Relaxed structures from a DFT study of a vacancy of O at the 180° domain wall on (010) in polar orthorhombic (Pca21) Hf0.5Zr0.5O2

They can include metastable forms and reference structures, such as a clean host or a free molecule. Learned potentials proposed many of the starting structures, and made any amorphous part.

The defect with the wall at one place (Hf28O111Zr28, charge +2), relaxed in r2SCAN+rVV10:
167
Lattice="5.0325 5.3034 0 -5.0325 5.3034 0 0.0008 0.0001 35.5588" pbc="T T T"
O -1.256 1.385 0.22
O -3.787 6.575 0.222
O 1.246 6.575 0.222
O -1.255 6.689 0.22
Hf 0.026 2.834 1.175
Zr -2.492 5.123 1.179
Zr 2.54 5.123 1.179
Hf 0.026 8.137 1.175
O 1.894 3.305 2.134
O 1.894 8.609 2.134
O -0.614 4.597 2.163
O -0.614 9.901 2.163
O -0.599 1.944 2.907
O -3.127 5.958 2.932
O 1.905 5.959 2.932
O -0.599 7.248 2.907
Hf 0.059 0.171 3.885
Hf 0.058 5.475 3.885
Zr -2.458 7.777 3.876
Zr 2.575 7.778 3.876
O -1.197 3.886 4.872
O -3.729 4.056 4.87
O 1.304 4.056 4.87
O -1.197 9.189 4.872
O 1.315 1.406 5.277
O -1.187 6.536 5.276
O 3.846 6.536 5.276
O 1.315 6.709 5.277
Hf 0.063 2.82 6.229
Zr -2.452 5.124 6.233
Zr 2.58 5.125 6.232
Hf 0.064 8.123 6.229
O -3.117 3.305 7.215
O 1.914 3.306 7.217
O -0.59 4.586 7.243
O -0.589 9.89 7.241
O -0.581 1.941 7.985
O -3.106 5.948 8.014
O 1.926 5.947 8.012
O -0.581 7.246 7.986
Hf 0.062 0.172 8.938
Hf 0.064 5.475 8.941
Zr -2.453 7.768 8.93
Zr 2.578 7.765 8.93
O 1.292 3.92 9.932
O -1.208 4.018 9.933
O 1.293 9.221 9.925
O -1.209 9.324 9.929
O -1.18 1.254 10.368
O -1.182 6.555 10.367
O -3.712 6.685 10.361
O 1.321 6.681 10.361
Hf 0.037 2.816 11.269
Zr -2.488 5.119 11.265
Zr 2.556 5.116 11.275
Hf 0.034 8.121 11.27
O -1.804 3.317 12.292
O 0.705 4.555 12.338
O -1.814 8.605 12.288
O 0.687 9.877 12.309
O 0.661 7.23 13.033
O 0.646 1.932 13.051
O -1.865 5.94 13.078
O 3.183 5.936 13.077
Hf -0.001 0.154 13.986
Hf -0.038 5.467 13.966
Zr -2.545 7.78 13.974
Zr 2.517 7.765 13.957
O 3.797 4.066 15.042
O 1.287 9.157 14.993
O 1.261 3.831 15.104
O -1.206 4.057 15.078
O -1.29 1.429 15.426
O -3.822 6.501 15.435
O 1.2 6.487 15.401
O -1.293 6.768 15.402
Zr -2.497 5.143 16.349
Zr 2.488 5.141 16.302
Hf 0.044 8.099 16.327
Hf -0.016 2.768 16.414
O -4.229 4.516 17.366
O -1.729 3.391 17.495
O -1.569 8.856 17.548
O 0.832 4.417 17.578
O -1.759 6.08 18.041
O 3.093 6.072 18.051
O 0.676 7.217 18.092
O 0.697 1.756 18.215
Hf 4.734 5.251 18.861
Zr 2.445 2.577 18.989
Hf -0.092 5.453 19.06
Zr 2.454 7.842 19.118
O 1.119 9.262 20.109
O 3.618 4.095 20.162
O -1.362 4.166 20.186
O 1.148 3.651 20.253
O -1.112 1.425 20.413
O 1.121 6.487 20.481
O -1.649 6.785 20.524
Hf -0.153 8.121 21.525
Hf -0.201 2.893 21.605
Zr -2.63 5.115 21.639
Zr 2.392 5.115 21.572
O -1.944 3.403 22.541
O 0.588 9.859 22.493
O 3.181 3.396 22.565
O 0.62 4.58 22.584
O 0.777 1.803 22.979
O -1.828 6.011 23.234
O 3.191 6.078 23.163
O 0.626 7.227 23.177
Hf -0.106 0.155 24.24
Hf -0.083 5.484 24.294
Zr -2.588 7.798 24.259
Zr 2.389 7.793 24.305
O 1.133 3.849 25.211
O -1.373 4.103 25.217
O 3.664 4.113 25.221
O 1.12 9.178 25.213
O -3.869 6.523 25.522
O -1.321 1.438 25.568
O 1.182 6.535 25.601
O -1.328 6.754 25.607
Hf -0.098 2.828 26.634
Zr -2.618 5.156 26.644
Zr 2.428 5.136 26.66
Hf -0.096 8.141 26.654
O -1.913 3.337 27.57
O 3.13 3.34 27.587
O 0.602 4.589 27.6
O 0.6 9.9 27.603
O 0.646 1.916 28.271
O -1.87 5.996 28.315
O 3.167 6.005 28.311
O 0.632 7.229 28.293
Hf -0.059 5.478 29.346
Zr -2.574 7.792 29.348
Zr 2.457 7.8 29.343
Hf -0.057 0.178 29.35
O 1.18 3.884 30.291
O -1.321 4.081 30.291
O 3.712 4.082 30.292
O 1.181 9.191 30.292
O -1.296 1.425 30.682
O -3.828 6.544 30.682
O 1.206 6.543 30.682
O -1.296 6.724 30.687
Hf -0.058 2.832 31.7
Zr -2.574 5.135 31.708
Zr 2.458 5.136 31.707
Hf -0.057 8.135 31.7
O -1.902 3.314 32.635
O 3.131 3.313 32.634
O 0.604 4.604 32.66
O 0.605 9.908 32.66
O 0.63 1.945 33.398
O -1.877 5.967 33.428
O 3.157 5.968 33.426
O 0.63 7.249 33.398
Hf -0.013 0.184 34.409
Hf -0.013 5.487 34.409
Zr -2.528 7.779 34.404
Zr 2.505 7.779 34.404
O -1.23 3.921 35.342
O -3.762 4.04 35.345
O 1.27 4.04 35.345
O -1.23 9.225 35.342

The defect with the wall at one place (Hf28O111Zr28, charge +2), relaxed in r2SCAN+rVV10:
167
Lattice="5.0325 5.3034 0 -5.0325 5.3034 0 0.0008 0.0001 35.5588" pbc="T T T"
O -1.261 1.406 0.21
O -3.794 6.581 0.212
O 1.239 6.584 0.212
O -1.262 6.707 0.21
Hf 0.03 2.843 1.11
Zr -2.497 5.146 1.118
Zr 2.541 5.143 1.119
Hf 0.02 8.149 1.119
O 1.875 3.336 2.13
O -3.174 3.348 2.152
O -0.649 4.584 2.174
O -0.635 9.907 2.165
O -0.582 1.968 2.898
O -3.116 5.977 2.923
O 1.901 5.986 2.905
O -0.602 7.275 2.893
Hf 0.085 0.175 3.833
Hf 0.061 5.495 3.81
Zr -2.457 7.8 3.822
Zr 2.617 7.798 3.802
O 1.271 4.101 4.848
O -1.236 3.892 4.934
O -1.207 9.187 4.892
O -3.73 4.125 4.952
O 3.879 6.49 5.24
O 1.349 1.455 5.286
O -1.153 6.518 5.262
O 1.362 6.779 5.25
Hf 0.084 8.118 6.147
Hf 0.035 2.807 6.197
Zr 2.53 5.165 6.182
Zr -2.434 5.191 6.271
O 1.754 3.405 7.204
O -0.745 4.486 7.39
O 1.702 8.805 7.412
O -0.89 9.649 7.425
O -0.702 1.806 7.854
O -0.533 7.117 7.851
O 1.881 6.002 7.958
O -3.167 6.166 8.091
Zr -2.142 8.012 8.69
Hf -4.897 5.36 8.848
Zr -2.347 2.514 8.89
Hf 0.128 5.415 8.98
O -1.075 3.784 10.046
O 1.442 4.006 9.963
O -1.02 9.151 10.014
O -3.603 4.299 10.104
O -1.267 6.514 10.264
O 1.46 6.775 10.324
O -0.729 1.167 10.371
Zr 2.748 5.127 11.393
Hf 0.198 8.128 11.415
Hf 0.168 2.845 11.473
Zr -2.241 5.07 11.469
O 1.992 3.316 12.298
O -3.071 3.317 12.405
O -0.509 4.497 12.43
O -0.589 9.804 12.443
O -3.223 6.075 12.899
O 1.941 5.963 13.045
O -0.593 7.122 12.987
O -0.616 1.883 13.054
Hf 0.14 0.153 14.118
Zr -2.341 7.794 14.095
Zr 2.671 7.771 14.139
Hf 0.186 5.46 14.159
O -1.063 3.845 15.072
O -3.595 4.1 15.061
O 1.448 4.071 15.059
O -1.066 9.138 15.079
O -1.115 6.51 15.42
O -3.629 6.73 15.389
O 1.386 6.715 15.447
O -1.107 1.194 15.457
Hf 0.164 2.796 16.487
Zr -2.353 5.125 16.498
Zr 2.68 5.112 16.515
Hf 0.156 8.117 16.502
O -3.06 3.314 17.424
O 1.972 3.306 17.428
O -0.527 4.567 17.447
O -0.537 9.867 17.466
O -0.568 1.905 18.14
O -0.574 7.2 18.134
O -3.105 5.982 18.156
O 1.938 5.977 18.17
Hf 0.123 0.161 19.204
Hf 0.123 5.458 19.197
Zr -2.393 7.776 19.198
Zr 2.641 7.779 19.195
O -1.117 3.87 20.142
O -3.647 4.066 20.141
O 1.385 4.064 20.142
O -1.117 9.172 20.145
O -1.14 1.226 20.537
O -1.14 6.526 20.531
O -3.671 6.71 20.537
O 1.361 6.711 20.535
Hf 0.121 2.82 21.55
Hf 0.123 8.122 21.549
Zr -2.394 5.123 21.56
Zr 2.638 5.123 21.559
O -3.067 3.303 22.485
O 1.965 3.303 22.485
O -0.539 4.594 22.51
O -0.539 9.898 22.51
O -0.566 1.938 23.249
O -0.567 7.241 23.247
O -3.091 5.959 23.278
O 1.941 5.959 23.278
Hf 0.077 0.179 24.257
Hf 0.077 5.483 24.258
Zr -2.441 7.774 24.255
Zr 2.592 7.774 24.255
O 1.294 3.919 25.192
O -1.207 4.038 25.194
O 3.825 4.037 25.194
O 1.294 9.223 25.192
O -1.182 1.27 25.632
O -1.182 6.574 25.631
O -3.714 6.687 25.628
O 1.318 6.687 25.628
Hf 0.037 2.835 26.581
Zr -2.478 5.125 26.588
Zr 2.555 5.125 26.588
Hf 0.037 8.139 26.581
O -1.831 3.31 27.541
O -1.831 8.613 27.542
O -4.357 4.602 27.571
O 0.675 4.601 27.571
O 0.661 1.951 28.314
O -1.845 5.965 28.34
O 3.188 5.965 28.34
O 0.661 7.254 28.314
Hf 0.003 0.18 29.29
Hf 0.003 5.483 29.29
Zr -2.514 7.786 29.284
Zr 2.519 7.786 29.284
O 1.259 3.898 30.279
O -1.244 4.067 30.277
O 3.789 4.068 30.277
O 1.259 9.201 30.279
O -1.254 1.418 30.684
O -3.785 6.548 30.683
O 1.247 6.549 30.683
O -1.254 6.721 30.684
Hf -0.003 2.835 31.635
Zr -2.519 5.139 31.64
Zr 2.513 5.139 31.64
Hf -0.003 8.138 31.634
O -1.854 3.323 32.623
O 0.648 4.604 32.648
O -1.854 8.627 32.622
O 0.649 9.907 32.648
O 0.641 1.961 33.392
O -1.867 5.968 33.42
O 3.165 5.967 33.421
O 0.641 7.265 33.39
Hf -0.005 0.192 34.343
Hf -0.003 5.498 34.344
Zr -2.518 7.788 34.336
Zr 2.513 7.788 34.339
O -1.234 3.944 35.337
O -3.764 4.043 35.34
O 1.267 4.044 35.335
O -1.233 9.244 35.332

The defect with the wall at one place (Hf28O111Zr28, charge +2), relaxed in r2SCAN+rVV10:
167
Lattice="5.0325 5.3034 0 -5.0325 5.3034 0 0.0008 0.0001 35.5588" pbc="T T T"
O -1.26 1.381 0.218
O -3.79 6.564 0.22
O 1.242 6.564 0.22
O -1.26 6.685 0.218
Hf 0.024 2.825 1.149
Hf 0.024 8.128 1.149
Zr -2.494 5.118 1.151
Zr 2.539 5.118 1.151
O 1.887 3.302 2.135
O 1.888 8.605 2.133
O -0.62 4.585 2.163
O -0.621 9.887 2.164
O -0.594 1.941 2.906
O -3.124 5.948 2.93
O 1.91 5.947 2.931
O -0.594 7.244 2.906
Zr -2.456 7.767 3.849
Zr 2.576 7.768 3.85
Hf 0.06 0.164 3.858
Hf 0.061 5.466 3.86
O -1.205 3.879 4.874
O -3.737 4.047 4.867
O 1.296 4.047 4.875
O -1.207 9.18 4.876
O 1.324 1.4 5.28
O -1.179 6.52 5.275
O 3.854 6.524 5.276
O 1.323 6.7 5.278
Hf 0.06 2.807 6.205
Zr -2.458 5.118 6.208
Zr 2.581 5.117 6.21
Hf 0.061 8.109 6.205
O -3.118 3.293 7.205
O 1.898 3.31 7.229
O -0.59 9.876 7.245
O -0.613 4.56 7.256
O -0.573 1.93 7.985
O -3.103 5.936 8.022
O 1.926 5.932 8.021
O -0.586 7.232 7.973
Hf 0.07 0.157 8.924
Hf 0.054 5.467 8.913
Zr -2.461 7.758 8.916
Zr 2.593 7.762 8.896
O 1.308 9.206 9.891
O -1.215 9.304 9.923
O 1.276 3.906 9.971
O -1.19 3.991 9.976
O -1.178 6.554 10.346
O -1.173 1.241 10.375
O -3.708 6.693 10.393
O 1.323 6.673 10.355
Zr 2.524 5.127 11.211
Hf 0.059 8.108 11.236
Hf 0.016 2.794 11.314
Zr -2.475 5.119 11.262
O -4.315 4.568 12.233
O -1.797 3.328 12.359
O 0.748 4.47 12.433
O -1.689 8.747 12.351
O -1.809 6.018 13.005
O 3.065 6.005 13.023
O 0.624 7.26 13.051
O 0.677 1.803 13.172
Hf 4.783 5.312 13.816
Zr -2.555 7.859 13.907
Hf -0.084 5.469 13.988
Zr 2.461 7.828 14.04
O 3.656 4.075 15.045
O 1.152 9.297 15.007
O 1.18 3.681 15.149
O -1.338 4.139 15.086
O -1.088 1.413 15.357
O 1.159 6.51 15.406
O -1.593 6.766 15.448
Hf -0.121 8.124 16.434
Hf -0.163 2.91 16.515
Zr 2.432 5.115 16.471
Zr -2.596 5.106 16.552
O 0.613 9.866 17.399
O -1.912 3.399 17.451
O 3.201 3.393 17.463
O 0.643 4.595 17.486
O 0.795 1.81 17.893
O 3.203 6.071 18.081
O 0.638 7.237 18.096
O -1.813 6.01 18.151
Hf -0.085 0.158 19.152
Hf -0.061 5.487 19.206
Zr -2.565 7.8 19.17
Zr 2.411 7.792 19.218
O 1.152 3.852 20.119
O -1.353 4.104 20.127
O 3.684 4.113 20.129
O 1.141 9.181 20.123
O -3.848 6.527 20.431
O -1.301 1.438 20.48
O 1.202 6.537 20.513
O -1.307 6.755 20.519
Hf -0.08 2.831 21.546
Zr 2.447 5.136 21.571
Zr -2.6 5.158 21.555
Hf -0.077 8.143 21.566
O -1.894 3.339 22.482
O 3.149 3.342 22.499
O 0.621 4.589 22.512
O 0.618 9.901 22.515
O 0.661 1.916 23.179
O -1.856 5.999 23.224
O 3.182 6.008 23.22
O 0.647 7.228 23.202
Hf -0.049 0.177 24.262
Hf -0.05 5.477 24.258
Zr -2.566 7.795 24.259
Zr 2.465 7.803 24.254
O 1.185 3.878 25.209
O -1.315 4.088 25.209
O 3.718 4.09 25.21
O 1.186 9.185 25.21
O -1.288 1.434 25.588
O -3.82 6.537 25.589
O 1.214 6.536 25.589
O -1.288 6.733 25.593
Hf -0.049 2.828 26.617
Zr -2.566 5.14 26.625
Zr 2.466 5.141 26.623
Hf -0.048 8.131 26.617
O -1.869 3.33 27.571
O 0.638 4.587 27.598
O -1.869 8.632 27.571
O 0.638 9.89 27.599
O 0.654 1.926 28.29
O -1.851 5.986 28.319
O 3.182 5.987 28.317
O 0.653 7.229 28.291
Hf -0.034 0.172 29.323
Hf -0.034 5.476 29.323
Zr -2.55 7.789 29.317
Zr 2.482 7.789 29.317
O 1.213 3.883 30.291
O -1.288 4.072 30.289
O 3.744 4.072 30.289
O 1.213 9.186 30.291
O -1.282 1.416 30.684
O -3.813 6.538 30.683
O 1.22 6.538 30.683
O -1.282 6.72 30.684
Hf -0.036 2.825 31.672
Zr -2.553 5.13 31.678
Zr 2.479 5.13 31.678
Hf -0.036 8.128 31.673
O -1.883 3.309 32.632
O -1.883 8.613 32.632
O 0.623 4.595 32.658
O 0.623 9.899 32.658
O 0.633 1.943 33.397
O -1.874 5.957 33.426
O 3.159 5.957 33.426
O 0.633 7.246 33.397
Hf -0.011 0.177 34.382
Hf -0.011 5.481 34.382
Zr -2.525 7.771 34.375
Zr 2.507 7.771 34.374
O -1.233 3.919 35.34
O -3.766 4.028 35.344
O 1.267 4.028 35.344
O -1.233 9.222 35.341

The defect with the wall at one place (Hf28O111Zr28, charge +2), relaxed in r2SCAN+rVV10:
167
Lattice="5.0325 5.3034 0 -5.0325 5.3034 0 0.0008 0.0001 35.5588" pbc="T T T"
O -1.285 1.39 0.216
O -3.816 6.575 0.221
O 1.216 6.575 0.22
O -1.285 6.694 0.216
Hf -0.007 2.835 1.149
Hf -0.007 8.139 1.148
Zr -2.524 5.13 1.153
Zr 2.508 5.131 1.153
O 1.848 3.317 2.135
O 1.847 8.621 2.136
O -0.659 4.595 2.165
O -0.66 9.898 2.164
O -0.64 1.956 2.905
O -3.167 5.959 2.931
O 1.865 5.96 2.93
O -0.641 7.259 2.903
Zr -2.504 7.783 3.847
Hf 0.011 0.18 3.857
Hf 0.012 5.485 3.858
Zr 2.527 7.784 3.851
O -1.263 3.892 4.882
O -3.793 4.07 4.881
O 1.239 4.07 4.878
O -1.262 9.193 4.877
O 1.269 1.426 5.272
O -1.233 6.533 5.274
O 3.8 6.535 5.273
O 1.267 6.734 5.272
Hf 0.001 2.821 6.203
Zr -2.523 5.144 6.21
Zr 2.514 5.141 6.212
Hf -0.009 8.126 6.211
O 1.809 3.34 7.241
O -0.714 4.56 7.278
O 4.332 4.575 7.27
O 1.793 8.655 7.255
O -0.665 1.942 7.967
O -3.197 5.977 7.998
O 1.818 5.985 7.977
O -0.682 7.248 7.969
Hf 0.015 0.162 8.922
Hf -0.007 5.48 8.905
Zr -2.524 7.787 8.917
Zr 2.543 7.786 8.891
O 1.212 4.079 9.93
O -1.298 3.892 10
O -3.797 4.091 10.011
O -1.27 9.182 9.972
O 3.808 6.495 10.33
O 1.291 6.74 10.345
O 1.278 1.416 10.386
O -1.22 6.524 10.369
Hf 0.026 8.107 11.236
Hf -0.027 2.806 11.28
Zr 2.476 5.148 11.262
Zr -2.498 5.15 11.344
O 1.772 3.334 12.245
O -0.702 4.554 12.39
O 1.781 8.692 12.385
O -0.833 9.724 12.428
O -0.743 1.862 12.969
O -0.556 7.177 13.025
O 1.857 5.911 13.116
O -3.207 6.08 13.262
Zr -2.291 7.986 13.838
Hf -0.01 0.113 13.929
Zr 2.54 7.776 14.019
Hf -0.01 5.463 14.059
O 1.276 3.617 15.079
O -1.243 4.039 15.068
O 3.795 4.067 15.059
O 1.249 9.261 15.053
O -0.931 1.267 15.449
O -1.404 6.623 15.425
O 1.305 6.646 15.448
Hf -0.044 2.882 16.513
Zr -2.472 5.05 16.529
Zr 2.557 5.105 16.481
Hf 0 8.112 16.452
O -1.801 3.349 17.45
O -4.314 4.551 17.426
O 0.708 4.611 17.424
O -1.776 8.659 17.437
O 0.845 1.818 17.947
O 3.261 6.021 18.114
O 0.705 7.23 18.136
O -1.754 5.98 18.158
Hf 0.009 0.141 19.168
Hf 0.017 5.47 19.199
Zr -2.48 7.775 19.175
Zr 2.493 7.776 19.231
O 1.231 3.845 20.102
O -1.273 4.082 20.129
O 3.767 4.085 20.126
O 1.225 9.168 20.139
O -1.222 1.417 20.492
O -3.766 6.519 20.453
O 1.279 6.522 20.522
O -1.225 6.725 20.522
Hf -0.004 2.821 21.544
Zr -2.524 5.136 21.561
Zr 2.52 5.119 21.568
Hf -0.007 8.126 21.567
O -1.827 3.321 22.485
O 0.685 4.578 22.509
O -1.825 8.623 22.494
O 0.681 9.887 22.52
O 0.711 1.905 23.187
O -1.802 5.986 23.23
O 3.232 5.991 23.224
O 0.7 7.215 23.209
Hf 0 0.165 24.262
Hf 0.001 5.464 24.259
Zr -2.518 7.784 24.261
Zr 2.515 7.791 24.256
O 1.23 3.869 25.21
O -1.271 4.078 25.21
O 3.762 4.079 25.209
O 1.231 9.175 25.213
O -1.245 1.422 25.591
O -3.776 6.53 25.591
O 1.257 6.528 25.593
O -1.244 6.721 25.595
Hf -0.013 2.823 26.616
Zr -2.528 5.131 26.625
Zr 2.504 5.131 26.623
Hf -0.012 8.125 26.615
O -1.839 3.322 27.571
O 0.667 4.583 27.599
O -1.839 8.624 27.57
O 0.667 9.887 27.599
O 0.675 1.92 28.292
O -1.831 5.983 28.32
O 3.202 5.984 28.318
O 0.675 7.224 28.293
Hf -0.018 0.169 29.322
Hf -0.018 5.472 29.322
Zr -2.536 7.788 29.316
Zr 2.496 7.788 29.317
O 1.222 3.882 30.291
O -1.28 4.072 30.289
O 3.753 4.072 30.288
O 1.222 9.185 30.291
O -1.274 1.415 30.684
O -3.805 6.539 30.684
O 1.228 6.539 30.684
O -1.273 6.718 30.684
Hf -0.034 2.829 31.67
Zr -2.55 5.131 31.677
Zr 2.482 5.13 31.677
Hf -0.035 8.132 31.67
O -1.887 3.311 32.631
O -1.887 8.614 32.631
O 0.617 4.601 32.657
O 0.617 9.904 32.657
O 0.62 1.947 33.398
O -1.888 5.963 33.426
O 3.145 5.963 33.426
O 0.62 7.251 33.398
Hf -0.029 0.183 34.379
Hf -0.03 5.487 34.379
Zr -2.545 7.78 34.373
Zr 2.488 7.78 34.373
O -1.259 3.929 35.341
O -3.79 4.036 35.344
O 1.242 4.036 35.344
O -1.259 9.232 35.341

The defect with the wall at one place (Hf28O111Zr28, charge +2), relaxed in r2SCAN+rVV10:
167
Lattice="5.0325 5.3034 0 -5.0325 5.3034 0 0.0008 0.0001 35.5588" pbc="T T T"
O -1.228 1.393 0.21
O -3.76 6.577 0.215
O 1.272 6.577 0.215
O -1.228 6.697 0.21
Hf 0.05 2.839 1.141
Zr -2.467 5.134 1.145
Zr 2.565 5.134 1.145
Hf 0.05 8.142 1.139
O -3.129 3.323 2.131
O 1.905 3.323 2.13
O -0.602 4.599 2.16
O -0.602 9.903 2.158
O -0.581 1.961 2.898
O -3.108 5.966 2.924
O 1.925 5.967 2.924
O -0.582 7.264 2.896
Hf 0.073 0.186 3.848
Hf 0.073 5.492 3.849
Zr -2.442 7.79 3.839
Zr 2.589 7.791 3.843
O -1.202 3.898 4.878
O -3.732 4.08 4.878
O 1.3 4.08 4.873
O -1.201 9.2 4.872
O -1.169 1.237 5.266
O 1.332 1.437 5.264
O -1.17 6.538 5.266
O 1.33 6.746 5.265
Hf 0.063 2.829 6.195
Zr -2.462 5.155 6.204
Zr 2.576 5.152 6.206
Hf 0.053 8.135 6.203
O 1.859 3.356 7.24
O -3.192 3.37 7.264
O -0.666 4.56 7.282
O -0.65 9.883 7.273
O -0.604 1.946 7.956
O -3.137 5.993 7.984
O 1.879 6.002 7.965
O -0.625 7.254 7.952
Hf 0.089 0.168 8.915
Hf 0.064 5.49 8.892
Zr -2.453 7.804 8.905
Zr 2.622 7.803 8.882
O 1.275 4.108 9.937
O -1.233 3.885 10.022
O -3.727 4.132 10.045
O -1.202 9.179 9.983
O -1.145 6.513 10.343
O 3.886 6.485 10.32
O 1.369 6.784 10.33
O 1.356 1.46 10.365
Hf 0.089 8.115 11.235
Hf 0.038 2.806 11.282
Zr 2.535 5.166 11.267
Zr -2.429 5.191 11.357
O 1.759 3.402 12.286
O -0.737 4.491 12.469
O 1.708 8.8 12.498
O -0.886 9.652 12.509
O -0.708 1.809 12.939
O -0.538 7.118 12.941
O 1.877 5.998 13.046
O -3.173 6.163 13.178
Zr -2.151 8.011 13.776
Hf -4.908 5.367 13.933
Zr -2.357 2.506 13.979
Hf 0.118 5.417 14.069
O 1.427 3.999 15.041
O -1.09 3.794 15.118
O -1.034 9.158 15.095
O -3.619 4.297 15.188
O -1.278 6.522 15.362
O 1.446 6.761 15.416
O -0.747 1.177 15.46
Zr 2.736 5.114 16.475
Hf 0.186 8.131 16.498
Hf 0.155 2.858 16.551
Zr -2.254 5.062 16.553
O 2.009 3.277 17.35
O -3.042 3.285 17.453
O -0.484 4.531 17.477
O -0.566 9.826 17.497
O -3.19 6.033 18.045
O -0.574 7.151 18.108
O -0.591 1.912 18.173
O 1.96 5.929 18.165
Hf 0.09 0.161 19.213
Zr -2.399 7.769 19.189
Zr 2.622 7.752 19.225
Hf 0.137 5.475 19.252
O 1.324 3.888 20.099
O -1.182 4.037 20.112
O 1.316 9.208 20.109
O -1.188 9.32 20.127
O -1.155 6.575 20.533
O -3.671 6.659 20.504
O -1.15 1.25 20.566
O 1.348 6.661 20.55
Hf 0.072 2.811 21.541
Zr -2.446 5.108 21.555
Zr 2.594 5.095 21.572
Hf 0.069 8.13 21.551
O -1.794 3.287 22.459
O -4.32 4.59 22.494
O 0.71 4.585 22.484
O -1.791 8.593 22.476
O 0.724 1.915 23.217
O 0.718 7.224 23.228
O -1.783 5.958 23.25
O 3.243 5.955 23.262
Hf 0.05 0.158 24.263
Hf 0.051 5.461 24.256
Zr -2.467 7.771 24.262
Zr 2.564 7.776 24.255
O 1.285 3.87 25.202
O -1.216 4.061 25.202
O 3.817 4.059 25.206
O 1.286 9.175 25.204
O -1.191 1.407 25.599
O -3.724 6.526 25.596
O 1.309 6.526 25.597
O -1.192 6.706 25.599
Hf 0.041 2.817 26.609
Zr -2.473 5.121 26.619
Zr 2.558 5.123 26.618
Hf 0.042 8.119 26.61
O -1.788 3.314 27.566
O -4.315 4.578 27.593
O 0.717 4.579 27.592
O -1.789 8.616 27.565
O 0.723 1.918 28.291
O -1.783 5.976 28.319
O 3.25 5.976 28.318
O 0.724 7.222 28.292
Hf 0.036 0.165 29.316
Hf 0.036 5.468 29.316
Zr -2.483 7.783 29.311
Zr 2.55 7.782 29.312
O 1.277 3.88 30.286
O -1.225 4.067 30.284
O 3.807 4.068 30.284
O 1.277 9.183 30.286
O -1.22 1.412 30.681
O -3.751 6.536 30.68
O 1.282 6.537 30.68
O -1.22 6.715 30.681
Hf 0.02 2.827 31.663
Zr -2.495 5.129 31.671
Zr 2.537 5.129 31.671
Hf 0.02 8.13 31.663
O -1.832 3.31 32.626
O -1.832 8.613 32.626
O -4.361 4.6 32.652
O 0.671 4.6 32.651
O 0.675 1.948 33.392
O -1.833 5.963 33.421
O 3.199 5.963 33.421
O 0.675 7.252 33.392
Hf 0.027 0.185 34.371
Hf 0.026 5.488 34.371
Zr -2.489 7.781 34.367
Zr 2.544 7.781 34.366
O -1.202 3.931 35.336
O -3.733 4.039 35.338
O 1.299 4.039 35.338
O -1.202 9.235 35.335
